Relaxed structures from a DFT study of an O vacancy holding one H in amorphous Ga-Zn oxide (Ga:Zn = 1:2)

They can include metastable forms and reference structures, such as a clean host or a free molecule. Learned potentials proposed many of the starting structures, and made any amorphous part.

A periodic cell (Ga24HO83Zn48, charge +1), relaxed in r2SCAN:
156
Lattice="12.448 0 0 0 12.448 0 0 0 12.448" pbc="T T T"
Zn 6.064 10.585 0.02
O 6.497 0.06 0.131
O 11.496 12.176 0.123
Zn 8.922 2.731 0.172
Ga 8.35 12.26 0.214
Zn 6.428 4.356 0.321
Ga 11.737 4.362 0.312
O 10.801 5.933 0.271
Ga 8.994 5.79 0.401
Zn 9.366 9.024 0.389
Zn 4.78 7.305 0.47
O 10.797 2.837 0.602
O 3.014 12.362 0.705
Zn 12.117 1.476 0.751
Zn 11.91 7.412 0.776
Ga 2.482 1.647 0.946
O 2.94 7.568 0.857
O 7.12 2.681 1.019
O 5.675 9.074 1.11
O 4.057 2.547 1.218
Zn 5.628 1.355 1.338
O 6.092 6.07 1.261
O 0.66 4.741 1.42
Zn 7.156 7.793 1.364
Zn 2.243 10.726 1.457
O 9.075 12.01 1.858
O 0.31 10.706 2.035
Zn 10.924 11.602 1.988
O 1.06 1.876 2.188
O 8.733 5.316 2.202
O 8.668 8.677 2.183
O 12.205 7.869 2.612
Zn 2.745 6.858 2.664
Ga 4.941 9.549 2.78
Zn 7.517 2.49 2.949
O 3.437 10.568 2.902
Ga 1.041 3.913 2.972
Zn 6.915 5.414 2.952
O 6.46 0.836 3.079
Zn 4.259 3.317 3.068
O 9.383 2.442 3.239
O 2.801 4.654 3.183
Zn 7.704 11.777 3.219
O 4.461 7.808 3.311
Ga 0.052 9.483 3.39
Zn 9.818 4.304 3.464
O 6.386 10.402 3.507
O 6.115 3.79 3.664
Ga 0.397 1.125 3.827
Ga 8.616 8.222 3.921
O 10.957 10.579 3.896
O 11.738 4.61 3.974
Zn 11.799 6.538 3.992
Zn 3.323 12.135 4.007
Ga 10.318 1.247 4.238
O 3.861 1.707 4.208
H 11.489 11.326 4.227
O 1.651 6.792 4.342
O 7.19 6.923 4.256
O 1.08 2.783 4.565
O 10.032 7.236 4.642
O 1.453 12.296 4.58
Zn 5.601 0.968 4.808
Ga 5.441 7.388 4.824
O 9.054 12.394 4.818
Zn 2.843 5.396 4.989
O 0.693 9.486 5.124
O 8.589 4.273 5.32
O 8.255 9.407 5.263
Zn 6.365 10.399 5.437
Zn 6.73 3.629 5.534
O 4.686 5.886 5.514
Zn 9.682 10.672 5.465
O 4.653 11.774 5.503
Zn 2.709 2.372 5.63
Zn 12.085 3.618 5.638
Zn 8.579 6.118 5.641
O 10.78 2.124 5.844
Ga 1.184 7.84 5.799
O 5.414 8.789 5.946
O 6.832 1.689 6.127
Zn 0.956 11.28 6.148
O 12.188 6.863 6.418
Zn 10.588 7.931 6.531
Zn 8.283 0.473 6.57
O 2.914 4.216 6.567
Zn 9.479 3.328 6.819
Zn 3.907 9.298 6.962
O 7.346 11.171 7.047
Ga 3.681 12.213 6.996
O 8.762 7.27 7.146
O 2.501 7.922 7.051
O 10.265 9.784 7.095
O 2.654 1.259 7.183
Ga 4.538 5.067 7.157
O 5.898 3.916 7.297
O 2.523 10.761 7.259
O 11.966 12.124 7.3
Zn 8.147 9.151 7.355
O 0.009 3.164 7.482
Ga 11.464 1.498 7.704
O 9.463 1.482 7.888
Zn 6.001 2.082 7.904
O 10.105 4.795 7.863
Zn 1.716 3.856 8.029
Zn 11.835 5.734 8.083
O 4.995 0.38 8.23
Ga 11.245 10.735 8.342
Ga 6.116 11.337 8.434
O 4.994 9.925 8.468
O 4.128 6.111 8.593
Ga 9.201 6.217 8.636
Ga 2.548 7.056 8.64
O 1.226 5.763 8.917
Zn 3.002 1.189 9.139
O 10.769 7.038 9.182
O 0.011 9.698 9.249
Zn 1.82 10.347 9.157
O 7.9 9.055 9.339
Zn 8.568 1.165 9.539
O 7.636 5.912 9.471
O 11.818 1.474 9.629
O 6.98 2.285 9.615
O 2.238 2.929 9.631
O 10.079 11.345 9.671
O 7.243 11.962 9.776
O 2.272 12.013 9.942
O 2.703 8.389 9.967
Zn 7.224 4.157 10.098
Zn 4.632 9.117 10.144
Ga 8.466 10.566 10.133
Zn 11.637 8.232 10.34
Ga 0.627 2.525 10.453
Zn 4.643 5.848 10.46
Zn 7.307 7.528 10.489
Zn 10.876 0.304 10.832
Zn 6.066 0.973 10.799
Ga 1.273 5.498 10.833
O 4.172 1.33 10.918
O 12.431 4.207 10.999
O 5.39 7.561 11.027
O 5.484 4.229 11.078
Zn 3.743 3.296 11.182
O 4.652 10.724 11.22
O 2.971 5.152 11.296
Ga 3.388 12.031 11.376
O 9.08 1.03 11.472
O 0.64 7.151 11.493
O 8.331 4.422 11.815
Ga 2.122 8.242 11.801
O 1.233 1.845 12.035
O 8.258 10.476 11.988
O 11.153 8.979 12.149
O 1.765 9.993 12.137
O 8.315 7.42 12.211
Zn 12.382 10.468 12.369

A periodic cell (Ga24HO83Zn48, charge +1), relaxed in HSE06:
156
Lattice="12.448 0 0 0 12.448 0 0 0 12.448" pbc="T T T"
Zn 6.061 10.584 0.007
O 6.497 0.059 0.12
O 11.508 12.181 0.136
Zn 8.924 2.732 0.16
Ga 8.344 12.256 0.205
Zn 6.425 4.356 0.313
Ga 11.738 4.361 0.308
O 10.798 5.924 0.29
Ga 8.994 5.785 0.409
Zn 9.351 9.021 0.384
Zn 4.79 7.315 0.468
O 10.801 2.838 0.586
O 3.001 12.364 0.686
Zn 12.128 1.487 0.752
Zn 11.899 7.411 0.784
O 2.945 7.552 0.85
Ga 2.484 1.645 0.946
O 7.121 2.682 1.011
O 5.682 9.08 1.113
O 4.055 2.531 1.234
Zn 5.638 1.353 1.336
O 6.094 6.069 1.264
O 0.656 4.716 1.42
Zn 7.156 7.79 1.361
Zn 2.247 10.733 1.455
O 9.068 12 1.841
O 0.316 10.706 2.049
Zn 10.926 11.627 1.998
O 1.066 1.857 2.188
O 8.73 5.309 2.204
O 8.669 8.659 2.186
O 12.207 7.869 2.624
Zn 2.753 6.874 2.669
Ga 4.954 9.555 2.781
Zn 7.514 2.494 2.937
O 3.46 10.58 2.885
Ga 1.039 3.913 2.977
Zn 6.914 5.412 2.953
O 6.462 0.838 3.08
Zn 4.253 3.309 3.075
O 9.381 2.441 3.238
O 2.791 4.646 3.194
Zn 7.703 11.783 3.209
O 4.471 7.819 3.311
Ga 0.045 9.484 3.392
Zn 9.82 4.297 3.468
O 6.396 10.4 3.511
O 6.116 3.789 3.668
Ga 0.406 1.114 3.819
Ga 8.607 8.213 3.919
O 10.957 10.58 3.891
O 11.745 4.612 3.977
Zn 11.799 6.54 4.006
Zn 3.327 12.125 4.021
Ga 10.305 1.248 4.24
O 3.864 1.708 4.223
H 11.482 11.329 4.215
O 7.182 6.92 4.261
O 1.667 6.811 4.351
O 1.075 2.77 4.552
O 10.021 7.23 4.637
O 1.459 12.299 4.587
Zn 5.603 0.97 4.807
Ga 5.436 7.388 4.825
O 9.055 12.391 4.818
Zn 2.841 5.4 4.988
O 0.688 9.492 5.121
O 8.591 4.274 5.34
O 8.261 9.392 5.264
Zn 6.368 10.384 5.44
Zn 6.735 3.627 5.538
O 4.677 5.896 5.519
Zn 9.676 10.666 5.453
O 4.658 11.775 5.509
Zn 2.701 2.367 5.633
Zn 12.085 3.585 5.628
Zn 8.574 6.122 5.64
O 10.772 2.114 5.838
Ga 1.19 7.857 5.799
O 5.404 8.786 5.941
O 6.833 1.689 6.128
Zn 0.96 11.287 6.152
O 12.188 6.891 6.407
Zn 10.575 7.943 6.509
Zn 8.284 0.477 6.565
O 2.9 4.219 6.567
Zn 9.498 3.335 6.83
Zn 3.91 9.295 6.973
O 7.354 11.167 7.044
Ga 3.694 12.213 7.001
Ga 4.524 5.064 7.149
O 2.488 7.936 7.066
O 10.264 9.793 7.091
O 2.673 1.255 7.185
O 8.773 7.264 7.151
O 5.875 3.912 7.286
O 2.53 10.77 7.264
O 11.968 12.122 7.314
Zn 8.161 9.146 7.364
O 0.014 3.128 7.472
Ga 11.466 1.489 7.716
O 9.473 1.481 7.891
Zn 6.003 2.084 7.901
O 10.13 4.805 7.865
Zn 1.699 3.857 8.028
Zn 11.836 5.788 8.084
O 5.005 0.371 8.228
Ga 11.237 10.735 8.342
Ga 6.124 11.333 8.423
O 5.007 9.922 8.467
O 4.118 6.108 8.581
Ga 9.215 6.214 8.636
Ga 2.546 7.056 8.643
O 1.223 5.769 8.914
Zn 2.977 1.187 9.138
O 10.762 7.047 9.203
O 0.003 9.703 9.245
Zn 1.803 10.363 9.15
O 7.905 9.06 9.344
Zn 8.568 1.168 9.539
O 7.654 5.908 9.468
O 11.818 1.473 9.643
O 6.986 2.287 9.608
O 2.223 2.929 9.628
O 10.08 11.34 9.676
O 7.247 11.959 9.765
O 2.705 8.372 9.978
O 2.268 12.015 9.951
Zn 7.222 4.161 10.105
Zn 4.623 9.119 10.142
Ga 8.466 10.572 10.129
Zn 4.638 5.856 10.447
Zn 11.642 8.242 10.351
Ga 0.619 2.531 10.459
Zn 7.312 7.521 10.485
Zn 10.878 0.295 10.843
Zn 6.064 0.97 10.783
Ga 1.267 5.504 10.828
O 4.171 1.332 10.906
O 12.432 4.213 11
O 5.394 7.562 11.023
O 5.478 4.237 11.071
Zn 3.736 3.305 11.152
O 4.645 10.725 11.218
O 2.965 5.16 11.272
Ga 3.395 12.041 11.368
O 9.08 1.021 11.47
O 0.64 7.148 11.498
O 8.328 4.426 11.82
Ga 2.12 8.233 11.806
O 1.242 1.873 12.039
O 8.253 10.478 11.979
O 8.315 7.411 12.214
O 11.148 8.977 12.165
O 1.755 9.972 12.152
Zn 12.379 10.46 12.4

A periodic cell (Ga24HO83Zn48, charge +1), relaxed in r2SCAN:
156
Lattice="12.448 0 0 0 12.448 0 0 0 12.448" pbc="T T T"
O 6.4 0.073 0.01
Zn 8.921 2.766 0.114
Ga 8.253 12.337 0.089
O 10.798 5.946 0.246
Zn 12.219 10.541 0.175
Zn 6.457 4.351 0.278
Ga 11.753 4.392 0.284
Ga 8.99 5.803 0.263
Zn 9.35 9.032 0.305
O 11.369 12.245 0.273
Zn 4.789 7.293 0.472
Zn 11.904 7.442 0.711
O 2.996 12.392 0.725
O 2.949 7.621 0.801
Ga 2.452 1.691 0.909
O 10.751 2.973 0.904
O 7.123 2.67 0.973
Zn 12.003 1.448 1.06
O 4.033 2.62 1.137
O 5.756 9.04 1.074
Zn 5.582 1.383 1.229
O 6.119 6.037 1.204
O 0.757 4.762 1.271
Zn 7.201 7.708 1.414
Zn 2.196 10.752 1.454
O 8.818 12.352 1.839
O 8.744 5.178 2.024
H 9.043 0.829 2.114
O 8.699 8.658 2.071
O 0.343 10.738 2.203
O 1.321 1.998 2.385
O 12.304 7.815 2.523
Zn 2.707 6.884 2.619
Ga 4.984 9.397 2.728
Zn 10.082 3.992 2.769
O 3.351 10.208 2.829
Zn 11.364 11.915 2.813
Zn 4.265 3.545 2.937
Ga 1.08 4.017 2.888
Zn 7.011 5.419 2.919
O 6.263 0.897 3.032
Zn 7.368 2.547 2.956
O 9.234 2.288 3.149
O 2.826 4.852 3.062
O 4.494 7.659 3.193
Zn 7.524 11.852 3.283
Ga 12.361 9.405 3.42
O 6.253 10.464 3.498
O 6.064 3.852 3.62
O 11.738 4.501 3.728
O 10.634 10.068 3.735
Ga 9.24 8.633 3.77
Zn 11.852 6.444 3.866
Ga 1.956 1.571 4.137
Ga 10.252 1.12 4.173
O 7.138 6.877 4.178
Zn 3.202 11.251 4.32
O 3.773 2.07 4.355
O 1.533 6.789 4.356
O 10.158 7.22 4.564
Zn 5.39 0.896 4.727
O 1.351 3.22 4.672
Ga 5.433 7.281 4.749
O 1.643 12.33 4.67
O 8.894 12.345 4.791
Zn 2.684 5.336 4.977
O 0.699 9.524 5.116
O 8.346 9.39 5.192
Zn 8.525 6.215 5.405
Zn 6.512 10.192 5.395
Zn 9.795 10.743 5.425
Zn 12.083 3.441 5.49
Zn 6.567 3.613 5.539
O 4.584 5.866 5.519
O 4.558 11.77 5.55
O 8.311 4.333 5.613
O 10.714 2.079 5.683
O 5.251 8.79 5.742
Ga 1.139 7.854 5.826
O 6.677 1.627 6.056
Zn 0.855 11.302 6.148
Zn 3.494 2.797 6.186
Zn 8.179 0.472 6.524
Zn 10.592 7.908 6.487
O 12.201 6.902 6.556
Zn 9.498 3.376 6.755
O 2.693 4.523 6.768
Zn 3.891 9.271 6.958
O 7.344 11.096 7.008
O 5.228 3.614 7.062
O 8.791 7.258 7.057
O 2.471 7.936 7.07
O 10.279 9.797 7.062
Ga 3.636 12.227 7.08
O 2.766 1.377 7.239
Ga 4.395 5.247 7.221
Zn 8.268 9.151 7.335
O 2.477 10.784 7.264
O 11.929 12.12 7.308
O 12.377 3.031 7.398
Ga 11.4 1.464 7.726
O 9.434 1.461 7.812
Zn 5.965 1.984 7.864
O 10.162 4.755 7.923
Zn 1.49 3.852 8.098
Zn 11.8 5.819 8.187
O 5.006 0.27 8.285
Ga 11.23 10.717 8.349
O 5.01 9.825 8.442
Ga 6.137 11.232 8.398
Ga 9.158 6.181 8.541
O 4.146 6.284 8.666
Ga 2.473 7.105 8.681
O 1.192 5.795 9.006
Zn 2.906 1.229 9.198
O 12.447 9.647 9.182
Zn 1.787 10.336 9.175
O 7.551 5.892 9.335
O 10.648 7.049 9.252
O 7.901 9.065 9.315
Zn 8.578 1.179 9.491
O 6.951 2.28 9.515
O 11.742 1.447 9.671
O 2.104 2.929 9.693
O 10.091 11.344 9.692
O 7.254 11.948 9.728
Zn 7.213 4.147 10.043
O 2.645 8.466 9.979
O 2.208 12.023 9.957
Zn 4.602 9.078 10.136
Ga 8.476 10.563 10.123
Zn 11.605 8.254 10.327
Zn 7.285 7.503 10.413
Ga 0.532 2.481 10.538
Zn 4.623 5.851 10.51
Zn 5.978 0.931 10.644
Zn 10.91 0.245 10.926
O 4.1 1.331 10.913
Ga 1.27 5.483 10.903
O 5.491 4.214 11.043
O 12.37 4.206 10.982
O 5.394 7.559 11.024
O 4.571 10.682 11.232
Zn 3.757 3.295 11.266
O 2.973 5.113 11.329
O 9.076 1.104 11.421
Ga 3.329 12.004 11.389
O 0.635 7.161 11.486
O 8.367 4.403 11.683
Ga 2.059 8.328 11.815
O 8.255 10.541 11.986
O 8.292 7.423 12.129
O 11.141 9.008 12.12
O 1.022 1.869 12.2
O 1.611 10.055 12.169
Zn 6.025 10.573 12.443

A periodic cell (Ga24HO83Zn48, charge +1), relaxed in HSE06:
156
Lattice="12.448 0 0 0 12.448 0 0 0 12.448" pbc="T T T"
Zn 8.917 2.771 0.108
Ga 8.236 12.344 0.081
Zn 12.224 10.534 0.193
Zn 6.464 4.365 0.273
Ga 11.757 4.398 0.284
Ga 8.993 5.804 0.27
O 10.797 5.941 0.273
Zn 9.339 9.035 0.3
O 11.387 12.246 0.277
Zn 4.803 7.311 0.468
Zn 11.9 7.444 0.713
O 2.987 12.397 0.708
O 2.957 7.608 0.794
Ga 2.443 1.687 0.911
O 10.75 2.982 0.891
Zn 11.997 1.462 1.043
O 7.112 2.669 0.955
O 4.019 2.616 1.13
O 5.766 9.047 1.085
Zn 5.575 1.382 1.218
O 6.122 6.045 1.211
O 0.765 4.741 1.264
Zn 7.208 7.714 1.421
Zn 2.209 10.748 1.443
O 8.803 12.363 1.823
O 8.733 5.169 2.02
H 9.04 0.83 2.103
O 8.722 8.639 2.074
O 0.36 10.729 2.213
O 1.324 1.992 2.386
O 12.312 7.815 2.526
Zn 2.719 6.874 2.616
Ga 4.993 9.406 2.736
Zn 10.079 3.986 2.759
O 3.38 10.243 2.817
Zn 11.383 11.9 2.832
Zn 7.356 2.537 2.93
Zn 4.255 3.538 2.938
Ga 1.075 4.013 2.884
Zn 7.001 5.414 2.923
O 6.247 0.892 3.022
O 9.225 2.281 3.124
O 2.816 4.848 3.068
O 4.485 7.679 3.205
Zn 7.52 11.86 3.272
Ga 12.382 9.397 3.424
O 6.276 10.453 3.503
O 6.061 3.84 3.616
O 11.743 4.497 3.709
O 10.656 10.051 3.745
Ga 9.271 8.628 3.764
Zn 11.858 6.439 3.862
Ga 1.954 1.57 4.131
Ga 10.235 1.128 4.163
O 7.114 6.86 4.19
Zn 3.185 11.254 4.324
O 3.763 2.068 4.356
O 1.525 6.794 4.37
O 10.163 7.209 4.561
Zn 5.385 0.896 4.723
O 1.346 3.213 4.663
O 1.633 12.339 4.672
Ga 5.417 7.276 4.753
O 8.894 12.341 4.785
Zn 2.668 5.339 4.98
O 0.719 9.529 5.114
O 8.372 9.365 5.187
Zn 8.508 6.23 5.417
Zn 6.542 10.15 5.389
Zn 9.79 10.738 5.416
Zn 12.084 3.403 5.479
Zn 6.568 3.612 5.536
O 4.562 5.87 5.522
O 4.544 11.777 5.544
O 8.296 4.351 5.65
O 10.681 2.099 5.661
O 5.257 8.78 5.749
Ga 1.145 7.866 5.834
O 6.676 1.626 6.052
Zn 3.487 2.788 6.189
Zn 0.865 11.317 6.16
Zn 8.18 0.475 6.512
Zn 10.586 7.92 6.466
O 12.205 6.942 6.576
Zn 9.51 3.394 6.759
O 2.682 4.51 6.765
Zn 3.904 9.263 6.97
O 7.357 11.084 7.001
O 5.217 3.612 7.053
O 8.804 7.261 7.068
O 2.472 7.942 7.079
O 10.282 9.809 7.063
Ga 3.649 12.222 7.084
O 2.782 1.366 7.248
Ga 4.378 5.236 7.212
O 2.485 10.79 7.269
O 11.931 12.124 7.325
O 12.371 2.999 7.391
Zn 8.289 9.15 7.357
O 9.443 1.452 7.815
Ga 11.397 1.456 7.758
Zn 5.96 1.987 7.855
O 10.181 4.766 7.931
Zn 1.473 3.845 8.094
Zn 11.798 5.864 8.199
O 5.023 0.261 8.277
O 5.021 9.828 8.446
Ga 11.225 10.72 8.352
Ga 6.15 11.228 8.382
Ga 9.169 6.18 8.545
O 4.137 6.272 8.653
Ga 2.474 7.101 8.68
O 1.193 5.797 9.006
Zn 2.88 1.232 9.202
O 12.44 9.659 9.188
Zn 1.781 10.341 9.176
O 7.567 5.893 9.335
O 10.638 7.052 9.283
O 7.904 9.074 9.328
Zn 8.574 1.186 9.489
O 6.953 2.285 9.502
O 11.735 1.451 9.691
O 2.081 2.928 9.69
O 10.092 11.336 9.7
O 7.257 11.947 9.715
Zn 7.214 4.154 10.047
O 2.646 8.452 9.984
O 2.211 12.021 9.964
Zn 4.595 9.08 10.134
Ga 8.474 10.572 10.124
Zn 11.608 8.265 10.338
Zn 7.29 7.499 10.414
Ga 0.522 2.491 10.547
Zn 4.618 5.854 10.496
Zn 5.976 0.932 10.621
Zn 10.903 0.236 10.936
O 4.1 1.336 10.901
Ga 1.27 5.483 10.898
O 5.494 4.225 11.042
O 12.368 4.214 10.985
O 5.394 7.558 11.018
O 4.562 10.678 11.239
Zn 3.767 3.302 11.277
O 2.97 5.113 11.312
O 9.071 1.102 11.421
Ga 3.341 12.017 11.381
O 0.639 7.155 11.49
O 8.368 4.412 11.687
Ga 2.062 8.316 11.818
O 8.248 10.55 11.983
O 8.293 7.417 12.136
O 11.137 9.008 12.133
O 1.023 1.886 12.203
O 1.606 10.032 12.18
O 6.391 0.075 12.442
Zn 6.022 10.571 12.434

A periodic cell (Ga24HO83Zn48, charge +1), relaxed in r2SCAN:
156
Lattice="12.448 0 0 0 12.448 0 0 0 12.448" pbc="T T T"
O 6.438 0.06 0.089
Zn 8.977 2.742 0.144
Zn 12.386 10.538 0.112
Zn 6.481 4.323 0.234
Ga 9.037 5.795 0.242
O 10.847 5.97 0.232
Ga 8.29 12.3 0.203
Ga 11.811 4.42 0.314
O 11.421 12.25 0.312
Zn 9.369 9.038 0.39
Zn 4.772 7.212 0.485
O 3.069 12.342 0.659
Zn 11.928 7.458 0.809
O 2.954 7.594 0.821
Ga 2.541 1.64 0.916
O 7.147 2.659 0.947
O 10.817 2.981 0.919
Zn 12.135 1.508 0.975
O 5.699 9.039 1.031
O 4.077 2.61 1.223
O 6.171 6.011 1.179
Zn 7.17 7.747 1.241
Zn 5.593 1.365 1.292
O 0.756 4.829 1.369
Zn 2.269 10.755 1.479
O 8.934 12.135 1.878
O 8.824 5.226 2.031
O 8.629 8.599 2.135
O 0.391 10.774 2.1
Zn 10.736 11.497 2.085
O 1.248 2.014 2.28
Zn 2.728 6.915 2.646
O 12.243 7.895 2.622
Ga 4.975 9.345 2.722
Zn 10.209 4.123 2.798
H 3.19 0.372 2.941
Zn 7.408 2.578 2.886
Ga 1.147 3.989 2.939
Zn 7.074 5.451 2.885
O 3.288 10.014 2.887
Zn 4.343 3.571 3.02
O 6.361 0.916 3.073
O 2.862 4.851 3.135
Zn 7.533 11.789 3.146
O 9.295 2.466 3.193
O 4.625 7.562 3.178
Ga 12.347 9.566 3.41
O 6.236 10.44 3.464
O 6.178 3.91 3.663
O 10.718 10.41 3.651
O 11.842 4.526 3.836
Ga 2.178 1.367 3.879
Zn 11.854 6.502 3.943
Ga 8.687 8.214 3.891
Zn 3.297 11.424 4.111
O 7.28 6.875 4.259
O 3.905 2.203 4.449
O 1.621 6.862 4.358
Ga 9.659 1.458 4.576
O 1.413 2.979 4.629
O 10.069 7.165 4.601
Zn 5.449 0.994 4.767
Ga 5.508 7.294 4.786
O 8.832 12.343 4.883
O 1.759 12.365 4.922
Zn 2.835 5.496 5.004
O 8.257 9.409 5.209
O 0.581 9.552 5.156
Zn 9.791 10.646 5.29
Zn 6.39 10.339 5.402
Zn 12.192 3.373 5.505
O 4.633 11.783 5.492
Zn 6.609 3.62 5.605
O 4.716 5.855 5.559
Zn 8.676 5.997 5.582
O 8.458 4.146 5.662
O 5.264 8.807 5.73
O 10.814 2.037 5.785
Ga 1.138 7.915 5.805
Zn 2.957 2.795 6.022
O 6.745 1.631 6.126
Zn 0.842 11.285 6.177
O 12.18 6.922 6.469
Zn 10.57 7.961 6.453
Zn 8.103 0.364 6.708
O 2.745 4.57 6.771
Zn 3.892 9.288 6.944
Ga 3.588 12.261 6.941
Zn 9.523 3.343 7.034
O 10.236 9.824 7.036
O 8.794 7.245 7.089
O 2.465 7.946 7.054
O 7.281 11.068 7.073
O 2.774 1.405 7.275
O 5.599 3.788 7.303
Ga 4.49 5.187 7.257
Zn 8.208 9.154 7.323
O 2.516 10.772 7.274
O 0.003 3.021 7.43
O 11.958 12.105 7.388
Ga 11.479 1.435 7.788
O 9.47 1.453 7.885
Zn 5.891 1.987 7.904
O 10.21 4.82 8.003
Zn 1.522 3.938 8.148
O 4.949 0.257 8.239
Zn 11.828 5.927 8.161
O 5.056 9.73 8.432
Ga 11.201 10.693 8.354
Ga 6.053 11.227 8.468
Ga 9.195 6.246 8.624
O 4.161 6.288 8.653
Ga 2.51 7.116 8.66
O 1.197 5.832 9.008
Zn 1.781 10.369 9.138
Zn 3.003 1.221 9.186
O 12.443 9.663 9.213
O 10.693 7.129 9.266
O 7.932 9.045 9.318
O 7.595 5.896 9.391
Zn 8.572 1.148 9.554
O 6.967 2.246 9.562
O 11.773 1.459 9.723
O 2.179 2.953 9.681
O 10.082 11.335 9.715
O 7.235 11.934 9.752
O 2.201 12.047 9.934
Zn 7.22 4.128 10.01
O 2.668 8.446 9.981
Zn 4.614 9.048 10.139
Ga 8.46 10.55 10.144
Zn 7.289 7.523 10.417
Zn 11.626 8.292 10.403
Ga 0.612 2.486 10.525
Zn 4.651 5.852 10.48
Zn 6.021 0.939 10.741
Zn 10.895 0.24 10.938
O 4.135 1.335 10.918
Ga 1.288 5.529 10.912
O 5.498 4.211 11.018
O 12.443 4.202 11.021
O 5.413 7.544 11.054
O 4.677 10.738 11.103
Zn 3.749 3.307 11.177
O 2.992 5.15 11.324
Ga 3.343 11.967 11.334
O 9.098 1.055 11.483
O 0.643 7.19 11.53
O 8.406 4.381 11.692
Ga 2.106 8.318 11.814
O 8.253 10.501 12
O 1.153 1.817 12.133
O 8.362 7.429 12.105
O 1.756 10.077 12.114
O 11.172 9.053 12.204
Zn 6.03 10.577 12.424

A periodic cell (Ga24HO83Zn48, charge +1), relaxed in HSE06:
156
Lattice="12.448 0 0 0 12.448 0 0 0 12.448" pbc="T T T"
O 6.441 0.062 0.078
Zn 8.974 2.745 0.141
Zn 12.386 10.528 0.126
Zn 6.478 4.332 0.234
O 10.842 5.965 0.25
Ga 8.286 12.297 0.195
Ga 11.813 4.425 0.313
Ga 9.036 5.793 0.254
O 11.432 12.253 0.321
Zn 9.357 9.031 0.383
Zn 4.781 7.231 0.479
O 3.061 12.345 0.645
Zn 11.921 7.458 0.818
O 2.957 7.581 0.816
Ga 2.539 1.633 0.928
O 7.142 2.662 0.941
O 10.819 2.99 0.914
Zn 12.141 1.519 0.971
O 5.707 9.046 1.036
O 4.071 2.601 1.226
O 6.17 6.017 1.186
Zn 7.171 7.749 1.244
Zn 5.595 1.363 1.288
O 0.754 4.823 1.367
Zn 2.272 10.751 1.469
O 8.929 12.122 1.863
O 8.817 5.22 2.034
O 8.638 8.582 2.141
O 0.398 10.762 2.099
Zn 10.738 11.506 2.089
O 1.244 2.021 2.28
Zn 2.741 6.909 2.647
O 12.233 7.9 2.635
Ga 4.985 9.354 2.724
Zn 10.208 4.111 2.79
H 3.185 0.391 2.914
Zn 7.403 2.576 2.875
Ga 1.142 3.991 2.936
Zn 7.066 5.448 2.889
O 3.313 10.04 2.874
Zn 4.334 3.563 3.024
O 6.358 0.915 3.069
O 2.855 4.848 3.139
Zn 7.533 11.796 3.14
O 9.29 2.457 3.189
O 4.629 7.579 3.185
Ga 12.349 9.571 3.413
O 6.256 10.43 3.469
O 6.176 3.903 3.664
O 10.738 10.437 3.66
O 11.844 4.525 3.827
Ga 2.171 1.371 3.871
Zn 11.851 6.502 3.949
Ga 8.678 8.198 3.893
Zn 3.286 11.433 4.115
O 7.27 6.872 4.265
O 3.896 2.195 4.446
O 1.627 6.872 4.365
Ga 9.646 1.47 4.581
O 1.412 2.978 4.622
O 10.059 7.156 4.601
Zn 5.444 0.994 4.763
Ga 5.501 7.294 4.789
O 1.731 12.366 4.885
O 8.838 12.353 4.887
Zn 2.822 5.494 5.006
O 8.27 9.395 5.21
O 0.586 9.556 5.155
Zn 9.784 10.647 5.281
Zn 6.399 10.316 5.403
Zn 12.195 3.347 5.497
O 4.627 11.785 5.489
Zn 6.618 3.615 5.609
O 4.701 5.865 5.559
Zn 8.668 6 5.591
O 8.459 4.148 5.678
O 5.268 8.797 5.741
O 10.795 2.05 5.784
Ga 1.141 7.925 5.804
Zn 2.948 2.777 6.022
O 6.747 1.626 6.123
Zn 0.853 11.299 6.175
Zn 10.561 7.969 6.436
O 12.178 6.943 6.463
Zn 8.103 0.36 6.706
O 2.74 4.554 6.766
Zn 9.546 3.35 7.037
Zn 3.895 9.277 6.954
O 10.239 9.831 7.035
Ga 3.615 12.25 6.957
O 8.805 7.241 7.098
O 2.452 7.954 7.066
O 7.287 11.061 7.071
Ga 4.478 5.179 7.244
O 2.791 1.386 7.273
O 5.582 3.784 7.288
Zn 8.222 9.15 7.333
O 2.523 10.779 7.274
O 0.003 3 7.428
O 11.96 12.107 7.397
Ga 11.481 1.43 7.809
O 9.482 1.45 7.892
Zn 5.9 1.991 7.899
O 10.225 4.826 8.011
Zn 1.512 3.938 8.147
O 4.969 0.25 8.239
Zn 11.827 5.963 8.16
O 5.056 9.738 8.437
Ga 11.199 10.695 8.352
Ga 6.066 11.22 8.463
Ga 9.208 6.244 8.628
O 4.151 6.276 8.638
Ga 2.509 7.11 8.661
O 1.194 5.832 9.004
Zn 1.772 10.378 9.134
Zn 2.974 1.219 9.185
O 12.437 9.67 9.213
O 10.689 7.135 9.281
O 7.93 9.055 9.324
O 7.612 5.895 9.392
Zn 8.575 1.156 9.557
O 6.973 2.251 9.557
O 11.778 1.459 9.738
O 2.165 2.95 9.679
O 10.088 11.327 9.72
O 7.243 11.933 9.742
O 2.204 12.043 9.943
Zn 7.22 4.135 10.023
O 2.669 8.425 9.989
Zn 4.602 9.052 10.139
Ga 8.464 10.556 10.141
Zn 7.293 7.519 10.415
Zn 11.632 8.297 10.411
Ga 0.608 2.492 10.537
Zn 4.645 5.858 10.466
Zn 6.022 0.937 10.725
Zn 10.895 0.233 10.947
O 4.138 1.337 10.904
Ga 1.282 5.531 10.906
O 5.495 4.22 11.018
O 12.444 4.205 11.025
O 5.413 7.544 11.046
O 4.673 10.738 11.106
Zn 3.748 3.313 11.163
O 2.985 5.154 11.301
Ga 3.359 11.983 11.328
O 9.099 1.051 11.486
O 0.643 7.184 11.534
O 8.404 4.386 11.701
Ga 2.105 8.304 11.818
O 8.251 10.504 11.992
O 1.163 1.835 12.139
O 8.359 7.42 12.111
O 1.749 10.054 12.118
O 11.166 9.049 12.216
Zn 6.034 10.576 12.412
